Relaxed point defects in AsSb3S4Br4 (P1)

Each is one defect in a periodic cell, named by the atoms that it adds and removes. Nearby atoms may have rearranged, and its site needn't be the most stable one. Unless it was free, the lattice is the bulk crystal's, which may come from another functional.

One Sb vacancy (As4Br16S16Sb11, charge +1), loosely relaxed in r2SCAN+rVV10:
47
Lattice="-8.2396 -7.8412 0.0424 -8.3954 8.0039 0.0017 0.1044 -7.8977 -9.6557" pbc="T T T"
S -9.467 -11.542 -9.191
S -1.212 -7.791 -9.231
S -9.472 -3.744 -9.162
S -9.497 -7.736 -9.036
As -7.278 -3.324 -8.487
As -15.725 -7.275 -8.443
As -7.33 -11.268 -8.325
As -7.342 -7.311 -8.348
Br -4.187 -5.965 -7.964
Br -4.055 -10.168 -7.899
Br -12.63 -9.697 -7.884
Br -12.298 -5.674 -7.895
Br -8.32 -2.026 -6.682
Br -8.541 2.109 -6.734
Br -8.224 -5.82 -6.608
Br -8.269 -9.807 -6.54
Sb -3.067 -7.63 -6.214
Sb -3.172 -3.411 -6.188
Sb -12.019 -3.999 -5.983
S -5.372 -7.888 -5.249
S -5.45 -3.891 -5.211
S -14.195 -3.899 -5.082
S -6.065 -0.007 -4.83
S -11.216 -5.83 -4.562
S -11.103 -2.157 -4.535
S -2.913 -1.603 -4.519
S -2.661 -5.882 -4.445
Br -8.015 0.016 -3.781
Sb -4.959 -5.871 -3.562
Sb -13.359 -1.811 -3.461
Sb -5.028 -2.03 -3.41
Sb -5.081 2.058 -3.288
Br -8.165 -7.775 -3.125
Br -8.075 -3.936 -3.125
Br -8.32 4.071 -3.071
Br -12.144 -0.024 -1.71
Br -3.806 -3.998 -1.635
Br -3.894 0.149 -1.634
Br -12.289 -3.792 -1.519
Sb -9.183 -5.701 -1.386
Sb -1.002 -1.8 -1.322
Sb -9.34 2.28 -1.17
Sb -9.186 -1.72 -1.107
S -6.921 -5.813 -0.364
S -6.994 2.019 -0.438
S -7.059 6.184 -0.444
S -6.857 -1.846 -0.292

One Sb vacancy (As4Br16S16Sb11, charge -1), loosely relaxed in r2SCAN+rVV10:
47
Lattice="-8.2396 -7.8412 0.0424 -8.3954 8.0039 0.0017 0.1044 -7.8977 -9.6557" pbc="T T T"
S -8.905 -12.21 -9.368
S -9.529 -7.672 -9.203
S -1.335 -7.749 -9.188
S -9.616 -3.706 -9.133
As -7.468 -7.274 -8.402
As -15.917 -7.208 -8.383
As -7.471 -3.376 -8.437
As -7.137 -11.163 -8.331
Br -12.302 -9.835 -7.979
Br -4.178 -5.911 -7.959
Br -4.168 -9.872 -7.941
Br -12.524 -5.831 -7.914
Br -8.359 -9.806 -6.59
Br -8.355 -1.899 -6.575
Br -8.34 -5.847 -6.495
Br -8.404 1.954 -6.488
Sb -3.114 -7.818 -6.142
Sb -11.392 -7.714 -6.118
Sb -3.075 -3.86 -6.118
Sb -11.43 -3.791 -6.063
S -5.448 -7.88 -5.275
S -5.423 -3.907 -5.331
S -5.488 0.02 -5.312
S -13.78 -3.839 -5.246
S -2.747 -5.907 -4.353
S -2.738 -1.927 -4.386
S -11.021 -5.787 -4.321
S -11.111 -1.822 -4.33
Sb -5.1 -5.892 -3.562
Sb -5.098 -1.936 -3.568
Sb -13.364 -5.798 -3.488
Sb -13.463 -1.846 -3.488
Br -8.103 -3.679 -3.189
Br -8.207 0.02 -3.08
Br -8.186 3.983 -3.139
Br -7.982 -7.833 -3.024
Br -4.026 -3.935 -1.656
Br -12.34 -3.831 -1.655
Br -4.07 0.053 -1.708
Br -12.447 0.168 -1.633
Sb -9.101 -1.91 -1.468
Sb -0.97 -1.59 -1.291
Sb -9.419 2.321 -1.199
S -7.08 2.179 -0.353
S -7.084 6.086 -0.358
S -6.887 -1.763 -0.34
S -7.378 -5.46 -0.239

One Sb vacancy (As4Br16S16Sb11, charge -3), loosely relaxed in r2SCAN+rVV10:
47
Lattice="-8.2396 -7.8412 0.0424 -8.3954 8.0039 0.0017 0.1044 -7.8977 -9.6557" pbc="T T T"
S -1.224 -7.605 -9.314
S -9.551 -11.721 -9.239
S -9.576 -7.749 -9.197
S -9.571 -3.771 -9.188
As -7.423 -11.552 -8.562
As -15.748 -7.065 -8.503
As -7.513 -7.522 -8.377
As -7.481 -3.405 -8.447
Br -4.179 -5.89 -7.96
Br -4.1 -9.901 -7.944
Br -12.442 -9.728 -7.886
Br -12.354 -5.817 -7.841
Br -8.358 -1.902 -6.581
Br -8.433 2.062 -6.567
Br -8.326 -5.908 -6.478
Br -8.463 -9.709 -6.4
Sb -3.072 -7.795 -6.179
Sb -3.057 -3.758 -6.162
Sb -11.341 -3.779 -6.058
Sb -11.255 -7.708 -6.033
S -5.409 -7.859 -5.316
S -5.43 -3.881 -5.334
S -13.714 -3.844 -5.275
S -5.429 0.088 -5.303
S -2.743 -5.858 -4.396
S -2.802 -1.914 -4.327
S -11.106 -1.776 -4.346
S -11.019 -5.78 -4.248
Sb -5.093 -5.852 -3.582
Sb -5.182 -1.916 -3.549
Sb -13.465 -1.833 -3.527
Sb -5.17 2.022 -3.548
Br -8.169 -3.79 -3.16
Br -8.144 0.146 -3.131
Br -8.127 3.965 -3.126
Br -7.955 -7.831 -3.021
Br -4.012 -3.884 -1.708
Br -4.116 0.019 -1.678
Br -12.438 0.181 -1.66
Br -12.368 -3.747 -1.643
Sb -9.308 -2.111 -1.342
Sb -9.295 2.144 -1.274
Sb -0.949 -1.556 -1.243
S -7.019 -1.926 -0.376
S -7.059 6.058 -0.355
S -7.036 2.025 -0.285
S -6.814 -5.526 -0.196

One Sb vacancy (As4Br16S16Sb11, charge -2, atomic moments summing to 0.7 μB), loosely relaxed in r2SCAN+rVV10:
47
Lattice="-8.2396 -7.8412 0.0424 -8.3954 8.0039 0.0017 0.1044 -7.8977 -9.6557" pbc="T T T"
S -9.291 -11.884 -9.282
S -1.26 -7.683 -9.277
S -9.541 -7.712 -9.184
S -9.594 -3.755 -9.165
As -15.829 -7.079 -8.476
As -7.29 -11.332 -8.398
As -7.478 -7.379 -8.371
As -7.486 -3.4 -8.422
Br -12.36 -9.801 -7.952
Br -4.158 -5.899 -7.961
Br -4.112 -9.887 -7.944
Br -12.478 -5.802 -7.903
Br -8.38 -1.904 -6.568
Br -8.408 -9.781 -6.511
Br -8.335 -5.896 -6.47
Br -8.421 2.036 -6.536
Sb -3.075 -7.81 -6.142
Sb -11.355 -7.714 -6.071
Sb -11.391 -3.777 -6.076
Sb -3.078 -3.817 -6.146
S -5.42 -7.883 -5.304
S -5.435 -3.897 -5.338
S -13.75 -3.831 -5.262
S -5.49 0.062 -5.32
S -2.74 -5.883 -4.365
S -2.777 -1.905 -4.364
S -11.017 -5.798 -4.295
S -11.089 -1.801 -4.345
Sb -5.098 -5.879 -3.576
Sb -5.154 -1.919 -3.57
Sb -5.145 2.036 -3.553
Sb -13.45 -1.834 -3.514
Br -8.128 -3.726 -3.169
Br -8.144 0.085 -3.065
Br -8.134 3.962 -3.127
Br -7.938 -7.884 -3.043
Br -4.044 -3.912 -1.697
Br -12.327 -3.8 -1.662
Br -4.112 0.035 -1.703
Br -12.448 0.189 -1.643
Sb -9.203 -2.036 -1.367
Sb -0.944 -1.607 -1.268
Sb -9.338 2.209 -1.246
S -6.947 -1.849 -0.335
S -7.048 2.112 -0.298
S -7.065 6.054 -0.337
S -7.135 -5.482 -0.244

One As vacancy (As3Br16S16Sb12, charge -1), loosely relaxed in r2SCAN+rVV10:
47
Lattice="-8.2396 -7.8412 0.0424 -8.3954 8.0039 0.0017 0.1044 -7.8977 -9.6557" pbc="T T T"
S -9.447 -11.653 -9.214
S -9.565 -7.714 -9.174
S -1.424 -7.481 -9.101
S -9.555 -3.742 -9.102
As -7.194 -11.569 -8.782
As -7.454 -7.472 -8.357
As -7.436 -3.379 -8.302
Br -4.219 -9.932 -7.96
Br -12.38 -9.809 -7.906
Br -12.525 -5.801 -7.917
Br -4.302 -5.786 -7.856
Br -8.415 1.151 -7.505
Br -8.467 -9.759 -6.517
Br -8.341 -5.929 -6.52
Br -8.451 -2.109 -6.429
Sb -11.508 -3.795 -6.177
Sb -3.187 -7.809 -6.098
Sb -11.309 -7.738 -6.1
Sb -3.043 -3.78 -6.145
S -5.457 0.056 -5.287
S -5.497 -7.859 -5.224
S -13.829 -3.883 -5.204
S -5.387 -3.814 -5.233
S -2.695 -5.907 -4.374
S -11.164 -1.802 -4.373
S -2.73 -1.843 -4.356
S -11.012 -5.792 -4.348
Sb -13.322 -5.813 -3.455
Sb -5.008 -5.83 -3.458
Sb -5.08 -1.869 -3.531
Sb -13.482 -1.831 -3.502
Br -8.263 -3.651 -3.267
Br -8.201 0.16 -3.16
Br -8.211 4.186 -2.956
Br -7.961 -7.839 -2.938
Br -3.853 -3.895 -1.684
Br -12.299 -3.785 -1.62
Br -3.897 0.097 -1.558
Br -12.423 0.185 -1.609
Sb -9.291 -1.72 -1.366
Sb -9.179 -5.586 -1.338
Sb -9.323 2.243 -1.203
Sb -0.879 -1.701 -1.08
S -6.886 -5.444 -0.559
S -6.978 -1.803 -0.467
S -7.041 2.067 -0.29
S -7.066 6.231 -0.066

One As vacancy (As3Br16S16Sb12, charge -3), loosely relaxed in r2SCAN+rVV10:
47
Lattice="-8.2396 -7.8412 0.0424 -8.3954 8.0039 0.0017 0.1044 -7.8977 -9.6557" pbc="T T T"
S -9.525 -11.692 -9.151
S -9.588 -7.75 -9.208
S -1.19 -7.805 -9.145
S -9.549 -3.758 -9.134
As -7.326 -11.71 -8.542
As -7.489 -7.59 -8.408
As -7.416 -3.389 -8.397
Br -4.112 -9.822 -7.956
Br -12.408 -9.792 -7.915
Br -4.141 -5.858 -7.948
Br -12.452 -5.754 -7.934
Br -8.364 -1.912 -6.554
Br -8.366 -5.922 -6.51
Br -8.667 2.289 -6.501
Br -8.488 -9.685 -6.446
Sb -3.004 -7.734 -6.171
Sb -11.321 -7.752 -6.137
Sb -11.395 -3.771 -6.14
Sb -2.917 -3.839 -6.125
S -5.485 0.068 -5.374
S -5.383 -7.811 -5.31
S -5.377 -3.884 -5.333
S -13.756 -3.79 -5.32
S -11.062 -5.782 -4.363
S -2.734 -5.831 -4.352
S -11.094 -1.781 -4.378
S -2.785 -1.847 -4.363
Sb -13.426 -5.802 -3.575
Sb -5.096 -5.804 -3.569
Sb -5.166 -1.896 -3.616
Sb -13.432 -1.8 -3.572
Br -8.205 -3.689 -3.207
Br -8.208 0.123 -3.147
Br -8.124 3.97 -3.091
Br -7.962 -7.789 -2.963
Br -12.338 -3.809 -1.681
Br -3.962 -3.832 -1.703
Br -4.121 0.106 -1.739
Br -12.413 0.183 -1.66
Sb -9.271 -1.885 -1.353
Sb -9.285 2.213 -1.279
Sb -9.225 -5.89 -1.06
Sb -0.984 -1.713 -1.114
S -6.925 -5.527 -0.293
S -7.022 -1.851 -0.345
S -7.038 2.005 -0.299
S -7.041 6.039 -0.291

One As vacancy (As3Br16S16Sb12, charge -2, atomic moments summing to 0.7 μB), loosely relaxed in r2SCAN+rVV10:
47
Lattice="-8.2396 -7.8412 0.0424 -8.3954 8.0039 0.0017 0.1044 -7.8977 -9.6557" pbc="T T T"
S -9.536 -11.688 -9.186
S -9.579 -7.751 -9.209
S -1.295 -7.754 -9.21
S -9.551 -3.739 -9.153
As -7.342 -11.711 -8.549
As -7.466 -7.587 -8.415
As -7.434 -3.377 -8.374
Br -4.127 -9.839 -7.95
Br -12.407 -9.795 -7.912
Br -12.454 -5.761 -7.929
Br -4.157 -5.847 -7.928
Br -8.633 2.134 -6.67
Br -8.365 -1.89 -6.574
Br -8.462 -9.719 -6.496
Br -8.364 -5.919 -6.543
Sb -11.329 -7.752 -6.124
Sb -3.042 -7.761 -6.13
Sb -11.413 -3.776 -6.144
Sb -2.966 -3.838 -6.129
S -5.402 -7.816 -5.277
S -5.379 -3.872 -5.299
S -13.762 -3.808 -5.29
S -5.478 0.066 -5.342
S -11.054 -5.782 -4.355
S -2.72 -5.841 -4.351
S -11.099 -1.789 -4.362
S -2.763 -1.85 -4.355
Sb -5.129 -1.89 -3.578
Sb -13.406 -5.804 -3.547
Sb -5.069 -5.814 -3.526
Sb -13.432 -1.811 -3.541
Br -8.209 -3.735 -3.215
Br -8.204 0.135 -3.153
Br -8.154 4.046 -3.078
Br -7.972 -7.792 -2.969
Br -12.333 -3.798 -1.652
Br -3.94 -3.84 -1.673
Br -4.078 0.106 -1.68
Br -12.399 0.181 -1.639
Sb -9.275 -1.841 -1.34
Sb -9.282 2.186 -1.278
Sb -9.199 -5.773 -1.182
Sb -0.933 -1.761 -1.155
S -7.017 -1.862 -0.353
S -6.942 -5.564 -0.318
S -7.032 2.02 -0.304
S -7.05 6.125 -0.232

One S vacancy (As4Br16S15Sb12, charge +2), loosely relaxed in r2SCAN+rVV10:
47
Lattice="-8.2396 -7.8412 0.0424 -8.3954 8.0039 0.0017 0.1044 -7.8977 -9.6557" pbc="T T T"
S -9.431 -3.798 -9.272
S -1.222 -7.755 -9.153
S -9.485 -11.685 -9.128
S -9.523 -7.727 -9.095
As -7.273 -11.606 -8.604
As -7.36 -3.333 -8.513
As -15.737 -7.262 -8.35
Br -4.086 -9.783 -7.966
As -7.606 -7.837 -7.98
Br -12.469 -9.822 -7.943
Br -4.192 -5.875 -7.944
Br -12.553 -5.783 -7.918
Br -8.218 -1.994 -6.61
Br -8.314 -5.995 -6.509
Br -8.372 2.016 -6.547
Br -8.237 -9.625 -6.429
Sb -3.056 -7.893 -6.262
Sb -3.144 -3.767 -6.249
Sb -11.399 -7.698 -6.111
Sb -11.407 -3.799 -6.137
S -5.36 -7.84 -5.283
S -5.44 -3.917 -5.296
S -13.753 -3.757 -5.275
S -5.515 0.054 -5.277
S -11.06 -5.775 -4.352
S -2.753 -1.852 -4.402
S -10.996 -1.818 -4.405
S -2.696 -5.857 -4.341
Sb -5.091 -5.878 -3.614
Sb -5.075 -1.848 -3.568
Sb -13.394 -5.757 -3.498
Sb -13.313 -1.85 -3.531
Br -8.306 4.001 -3.154
Br -8.149 -3.913 -3.113
Br -8.064 -7.699 -2.995
Br -8.152 0.332 -2.863
Sb -9.982 2.29 -1.958
Br -4.118 0.131 -1.663
Br -3.823 -3.921 -1.599
Br -12.316 -3.825 -1.616
Br -12.251 0.202 -1.595
Sb -9.326 -5.684 -1.402
Sb -1.027 -1.817 -1.168
Sb -9.332 -1.715 -1.121
S -7.05 6.184 -0.406
S -7.001 -5.696 -0.335
S -6.97 -1.955 -0.345

One S vacancy (As4Br16S15Sb12, charge +4), loosely relaxed in r2SCAN+rVV10:
47
Lattice="-8.2396 -7.8412 0.0424 -8.3954 8.0039 0.0017 0.1044 -7.8977 -9.6557" pbc="T T T"
S -9.474 -11.619 -9.102
S -1.157 -7.721 -9.089
S -9.462 -3.714 -9.123
As -7.042 -7.557 -8.596
Br -9.486 -7.469 -8.54
As -15.61 -7.195 -8.341
As -7.367 -3.245 -8.342
As -7.396 -11.304 -8.203
Br -4.12 -9.818 -7.931
Br -12.392 -9.509 -7.905
Br -12.516 -5.991 -7.914
Br -4.129 -5.812 -7.924
Br -8.354 2.194 -6.598
Br -8.367 -1.898 -6.547
Br -8.201 -9.916 -6.39
Sb -3.052 -7.749 -6.132
Sb -3.142 -3.896 -6.114
Sb -11.467 -3.647 -6.134
Sb -11.984 -7.738 -5.969
S -5.391 -7.797 -5.223
S -5.458 -3.862 -5.18
S -13.757 -3.811 -5.193
S -5.897 0.089 -5.057
S -11.042 -5.967 -4.477
S -2.808 -1.654 -4.468
S -2.657 -5.78 -4.376
S -11.048 -1.812 -4.385
Sb -13.385 -1.744 -3.498
Sb -4.978 -5.899 -3.449
Sb -13.326 -5.709 -3.352
Sb -5.084 -1.942 -3.368
Br -8.287 0.085 -3.08
Br -8.035 -7.795 -3.022
Br -8.165 -3.601 -2.968
Br -8.16 4.019 -3.048
Br -12.129 -3.819 -1.654
Br -3.811 -3.768 -1.667
Br -12.196 0.176 -1.683
Br -3.969 0.121 -1.6
Sb -9.331 -1.844 -1.392
Sb -9.232 2.387 -1.29
Sb -0.924 -1.685 -1.224
Sb -9.244 -5.732 -1.105
S -6.921 2.001 -0.421
S -6.889 -5.748 -0.292
S -6.996 6.186 -0.302
S -7.051 -1.626 -0.233

One S vacancy (As4Br16S15Sb12, charge -2), loosely relaxed in r2SCAN+rVV10:
47
Lattice="-8.2396 -7.8412 0.0424 -8.3954 8.0039 0.0017 0.1044 -7.8977 -9.6557" pbc="T T T"
As -7.182 -6.517 -9.537
S -1.267 -7.815 -9.177
S -9.215 -7.5 -9.152
S -9.577 -3.938 -9.171
S -9.528 -11.747 -9.11
As -7.485 0.19 -8.504
As -7.388 -11.544 -8.353
As -7.56 -4.386 -8.212
Br -12.265 -9.682 -7.96
Br -4.095 -9.852 -7.933
Br -12.495 -5.834 -7.913
Br -4.145 -5.817 -7.948
Br -8.326 -9.857 -6.558
Br -8.605 -1.735 -6.536
Br -8.589 2.092 -6.429
Br -8.384 -5.568 -6.29
Sb -2.971 -7.828 -6.125
Sb -11.345 -7.733 -6.1
Sb -2.983 -3.865 -6.14
Sb -11.411 -3.73 -6.101
S -5.403 -7.822 -5.323
S -13.788 -3.787 -5.297
S -5.392 -3.849 -5.334
S -5.458 0.035 -5.328
S -2.752 -5.849 -4.36
S -2.747 -1.885 -4.36
S -11.115 -5.724 -4.3
S -11.141 -1.785 -4.327
Sb -5.112 -5.858 -3.582
Sb -13.461 -5.755 -3.554
Sb -5.099 -1.934 -3.562
Sb -13.515 -1.769 -3.548
Br -8.219 -7.77 -3.16
Br -8.084 -0.047 -3.071
Br -8.125 4.229 -3.076
Br -8.235 -3.785 -3.047
Br -3.985 -3.903 -1.674
Br -4.098 0.121 -1.67
Br -12.404 0.183 -1.707
Br -12.515 -3.795 -1.596
Sb -9.38 2.129 -1.325
Sb -9.295 -5.785 -1.203
Sb -9.165 -1.793 -1.176
Sb -9.268 6.11 -1.25
S -7.002 -5.857 -0.308
S -7.053 6.306 -0.304
S -6.927 -2.051 -0.248

One S vacancy (As4Br16S15Sb12, charge -4), loosely relaxed in r2SCAN+rVV10:
47
Lattice="-8.2396 -7.8412 0.0424 -8.3954 8.0039 0.0017 0.1044 -7.8977 -9.6557" pbc="T T T"
S -9.452 -7.621 -9.327
S -9.452 -3.837 -9.279
S -9.583 -11.753 -9.158
S -1.337 -7.777 -9.198
As -7.257 -3.61 -8.67
As -7.32 -7.375 -8.546
As -7.469 -11.502 -8.414
As -7.639 0.321 -8.403
Br -12.446 -9.754 -7.955
Br -4.245 -5.85 -7.951
Br -4.143 -9.825 -7.939
Br -12.463 -5.756 -7.947
Br -8.462 -9.872 -6.541
Br -8.673 -5.733 -6.457
Br -8.683 -1.594 -6.466
Br -8.536 2.111 -6.466
Sb -3.006 -7.872 -6.104
Sb -11.324 -7.702 -6.127
Sb -3.091 -3.878 -6.135
Sb -11.316 -3.803 -6.126
S -5.435 -7.841 -5.294
S -5.474 -3.899 -5.309
S -13.783 -3.806 -5.294
S -5.5 0.086 -5.346
S -11.075 -5.754 -4.389
S -2.82 -1.869 -4.399
S -2.758 -5.847 -4.334
S -11.152 -1.797 -4.33
Sb -5.187 -1.892 -3.594
Sb -13.538 -1.82 -3.578
Sb -5.277 2.081 -3.614
Sb -5.125 -5.877 -3.544
Br -8.255 4.385 -3.27
Br -8.137 -7.751 -3.081
Br -8.083 -3.939 -3.086
Br -8.058 -0.095 -3.133
Br -12.387 -3.803 -1.662
Br -4.043 -3.843 -1.68
Br -4.121 0.097 -1.696
Br -12.419 0.169 -1.675
Sb -9.287 -5.783 -1.269
Sb -1.058 -2.082 -1.293
Sb -9.324 -1.643 -1.214
Sb -7.535 2.276 -0.78
S -7.135 6.217 -0.368
S -7.021 -5.85 -0.259
S -7.037 -1.956 -0.281

One S vacancy (As4Br16S15Sb12, charge -1, atomic moments summing to 0.5 μB), relaxed in r2SCAN+rVV10:
47
Lattice="-8.2396 -7.8412 0.0424 -8.3954 8.0039 0.0017 0.1044 -7.8977 -9.6557" pbc="T T T"
S -9.512 -11.701 -9.154
S -1.224 -7.795 -9.167
S -9.585 -7.727 -9.217
S -9.527 -3.723 -9.168
As -7.521 -6.963 -8.726
As -7.375 -11.301 -8.404
As -15.742 -7.26 -8.379
As -7.453 -3.306 -8.362
Br -4.167 -9.892 -7.969
Br -12.488 -5.83 -7.958
Br -4.207 -5.845 -7.979
Br -12.473 -9.755 -7.923
Br -8.318 -9.829 -6.594
Br -8.259 -1.921 -6.511
Br -8.419 2.033 -6.529
Br -8.556 -5.802 -6.41
Sb -3.119 -7.793 -6.172
Sb -3.108 -3.835 -6.156
Sb -11.35 -7.693 -6.089
Sb -11.434 -3.793 -6.15
S -5.448 -7.843 -5.292
S -13.785 -3.852 -5.297
S -5.44 -3.894 -5.278
S -5.47 0.064 -5.293
S -2.718 -5.875 -4.402
S -2.734 -1.89 -4.383
S -11.088 -1.821 -4.401
S -11.086 -5.766 -4.328
Sb -5.06 -5.878 -3.554
Sb -5.209 2.042 -3.597
Sb -5.059 -1.918 -3.498
Sb -13.424 -1.846 -3.537
Br -8.084 -7.818 -3.06
Br -8.107 -3.971 -3.102
Br -8.097 -0.021 -3.096
Br -8.16 4.245 -3.131
Br -3.936 -3.873 -1.683
Br -12.419 0.104 -1.693
Br -12.362 -3.79 -1.64
Br -4.066 0.072 -1.646
Sb -0.972 -1.922 -1.353
Sb -9.267 -5.779 -1.263
Sb -9.293 -1.861 -1.305
Sb -8.968 2.063 -1.079
S -7.017 -1.91 -0.37
S -6.964 -5.825 -0.332
S -7.089 6.136 -0.313

One Br vacancy (As4Br15S16Sb12, charge +1), loosely relaxed in r2SCAN+rVV10:
47
Lattice="-8.2396 -7.8412 0.0424 -8.3954 8.0039 0.0017 0.1044 -7.8977 -9.6557" pbc="T T T"
S -1.205 -7.747 -9.172
S -9.537 -11.634 -9.136
S -9.509 -7.672 -9.109
S -9.481 -3.763 -9.134
As -7.269 -7.627 -8.713
As -15.683 -7.205 -8.417
As -7.352 -3.281 -8.422
As -7.424 -11.342 -8.338
Br -4.196 -9.838 -7.966
Br -4.181 -5.908 -7.968
Br -12.572 -5.838 -7.965
Br -12.518 -9.782 -7.922
Br -8.304 -1.928 -6.585
Br -8.374 2.098 -6.608
Br -8.281 -9.878 -6.532
Sb -3.107 -7.788 -6.158
Sb -11.47 -7.737 -6.131
Sb -3.161 -3.867 -6.142
Sb -11.497 -3.764 -6.146
S -5.53 0.045 -5.263
S -5.427 -7.842 -5.247
S -5.491 -3.943 -5.242
S -13.806 -3.814 -5.243
S -2.684 -5.861 -4.383
S -11.017 -5.771 -4.38
S -2.768 -1.908 -4.401
S -11.084 -1.848 -4.387
Sb -4.995 -5.877 -3.487
Sb -13.335 -5.795 -3.501
Sb -5.08 -1.939 -3.517
Sb -13.404 -1.83 -3.514
Br -8.126 -7.817 -3.074
Br -8.247 0.05 -3.119
Br -8.174 4.062 -3.055
Br -8.15 -3.74 -2.978
Br -3.984 0.069 -1.676
Br -3.951 -3.876 -1.633
Br -12.3 -3.815 -1.622
Br -12.262 0.132 -1.628
Sb -0.992 -1.772 -1.29
Sb -9.451 -1.684 -1.316
Sb -9.307 2.248 -1.265
Sb -9.313 -5.66 -1.231
S -6.962 1.973 -0.469
S -6.977 -5.738 -0.361
S -7.062 6.161 -0.37
S -7.065 -1.746 -0.343

One Br vacancy (As4Br15S16Sb12, charge -1), loosely relaxed in r2SCAN+rVV10:
47
Lattice="-8.2396 -7.8412 0.0424 -8.3954 8.0039 0.0017 0.1044 -7.8977 -9.6557" pbc="T T T"
S -1.233 -7.835 -9.185
S -9.554 -3.911 -9.202
S -9.536 -11.71 -9.106
S -9.467 -7.477 -9.096
As -15.659 -7.596 -8.556
As -7.462 -4.225 -8.388
As -7.416 -11.46 -8.3
As -7.401 -6.868 -8.324
Br -4.073 -9.862 -7.979
Br -4.211 -5.854 -8.013
Br -12.405 -9.713 -7.949
Br -12.566 -5.817 -7.897
Br -8.486 -2.121 -6.552
Br -8.353 -9.837 -6.523
Br -8.591 2.057 -6.481
Sb -2.999 -7.737 -6.154
Sb -11.375 -3.638 -6.153
Sb -11.429 -7.71 -6.149
Sb -3.09 -3.825 -6.149
S -5.391 -7.809 -5.305
S -5.466 -3.902 -5.293
S -13.747 -3.731 -5.288
S -5.509 0.053 -5.301
S -2.741 -5.831 -4.377
S -11.032 -5.743 -4.371
S -2.786 -1.903 -4.393
S -11.066 -1.74 -4.38
Sb -13.345 -5.726 -3.553
Sb -5.126 -1.902 -3.564
Sb -13.426 -1.778 -3.567
Sb -5.077 -5.856 -3.508
Br -8.23 -7.714 -3.21
Br -8.147 4.135 -3.097
Br -8.205 -3.8 -3.013
Br -8.071 0.052 -3.011
Br -12.307 -3.753 -1.67
Br -4.074 0.105 -1.688
Br -12.267 0.217 -1.658
Br -3.966 -3.91 -1.649
Sb -9.455 2.189 -1.374
Sb -0.877 -1.826 -1.299
Sb -9.282 -5.752 -1.229
Sb -9.2 -1.756 -1.132
S -6.995 2.234 -0.547
S -7.03 6.347 -0.413
S -6.981 -5.85 -0.322
S -6.956 -1.947 -0.192

One interstitial Sb atom (As4Br16S16Sb13, charge +1), loosely relaxed in r2SCAN+rVV10:
49
Lattice="-8.2396 -7.8412 0.0424 -8.3954 8.0039 0.0017 0.1044 -7.8977 -9.6557" pbc="T T T"
S -9.501 -7.759 -9.31
S -9.418 -11.596 -9.239
S -9.527 -3.916 -9.25
S -1.384 -7.8 -9.077
Sb -14.38 -7.619 -8.736
As -7.328 -7.61 -8.647
As -7.263 -11.34 -8.512
As -7.368 -3.912 -8.521
Br -4.153 -9.876 -7.958
Br -4.217 -5.759 -7.978
Br -12.306 -9.808 -7.933
Br -12.305 -5.64 -7.941
As -8.443 0.22 -7.227
Br -8.175 -9.69 -6.708
Br -8.229 -5.903 -6.718
Br -8.181 -13.194 -6.535
Br -8.238 -2.384 -6.54
Sb -3.212 -7.768 -6.151
Sb -3.058 -3.864 -6.134
Sb -11.354 -3.674 -6.088
Sb -11.235 -7.698 -6.04
S -5.393 0.121 -5.365
S -5.524 -7.817 -5.258
S -5.4 -3.851 -5.289
S -13.707 -3.775 -5.258
S -2.726 -5.866 -4.386
S -2.691 -1.841 -4.378
S -11.063 -1.687 -4.377
S -10.949 -5.743 -4.332
Sb -5.077 -5.803 -3.551
Sb -5.043 -1.864 -3.559
Sb -13.301 -5.759 -3.522
Sb -13.412 -1.815 -3.547
Br -8.145 0.144 -3.282
Br -8.12 -3.886 -3.103
Br -8.262 4.185 -3.11
Br -8.066 -7.834 -2.974
Br -12.249 -3.771 -1.676
Br -3.949 -3.802 -1.708
Br -4.005 0.118 -1.692
Br -12.333 0.208 -1.649
Sb -9.284 -1.833 -1.44
Sb -9.345 2.092 -1.449
Sb -9.185 -5.813 -1.172
Sb -0.989 -1.918 -1.231
S -6.96 -1.747 -0.514
S -7.01 2.071 -0.538
S -6.857 -5.686 -0.382
S -7.059 5.949 -0.367

One interstitial Sb atom (As4Br16S16Sb13, charge +3), loosely relaxed in r2SCAN+rVV10:
49
Lattice="-8.2396 -7.8412 0.0424 -8.3954 8.0039 0.0017 0.1044 -7.8977 -9.6557" pbc="T T T"
S -1.286 -7.882 -9.296
S -9.63 -7.817 -9.255
S -9.546 -11.763 -9.217
S -9.598 -3.846 -9.236
As -7.331 -11.718 -8.769
As -7.412 -4.048 -8.643
Sb -7.414 -0.232 -8.411
As -7.586 -7.89 -8.297
Br -12.179 -5.714 -8.215
Br -4.236 -5.822 -7.975
Br -4.14 -9.803 -7.946
Br -12.517 -9.74 -7.934
As -14.396 -5.685 -6.774
Br -8.342 -5.883 -6.656
Br -8.384 -9.549 -6.593
Br -8.411 -1.785 -6.549
Sb -3.128 -7.75 -6.194
Sb -3.167 -3.841 -6.22
Br -8.637 2.09 -6.216
Sb -11.329 -7.715 -6.089
Sb -11.376 -3.676 -6.109
S -5.539 0.338 -5.465
S -13.797 -3.897 -5.413
S -5.541 -3.842 -5.357
S -5.512 -7.813 -5.339
S -2.884 -5.802 -4.369
S -11.203 -1.765 -4.375
S -2.907 -1.79 -4.411
S -11.004 -5.736 -4.34
Sb -5.274 -5.813 -3.735
Sb -5.202 -2.049 -3.463
Sb -13.508 -1.56 -3.435
Sb -13.269 -5.733 -3.289
Br -8.235 -3.724 -3.241
Br -8.316 4.094 -3.19
Br -8.083 -7.823 -3.068
Br -8.19 0.118 -3.068
Br -4.142 -3.699 -1.711
Br -4.147 0.15 -1.652
Br -12.327 -3.784 -1.617
Br -12.554 0.094 -1.642
Sb -1.064 -2.046 -1.395
Sb -9.389 -1.921 -1.389
Sb -9.381 2.039 -1.397
Sb -9.288 -5.874 -1.326
S -6.968 -5.61 -0.487
S -7.101 5.888 -0.494
S -7.076 -1.9 -0.401
S -7.087 2.14 -0.444
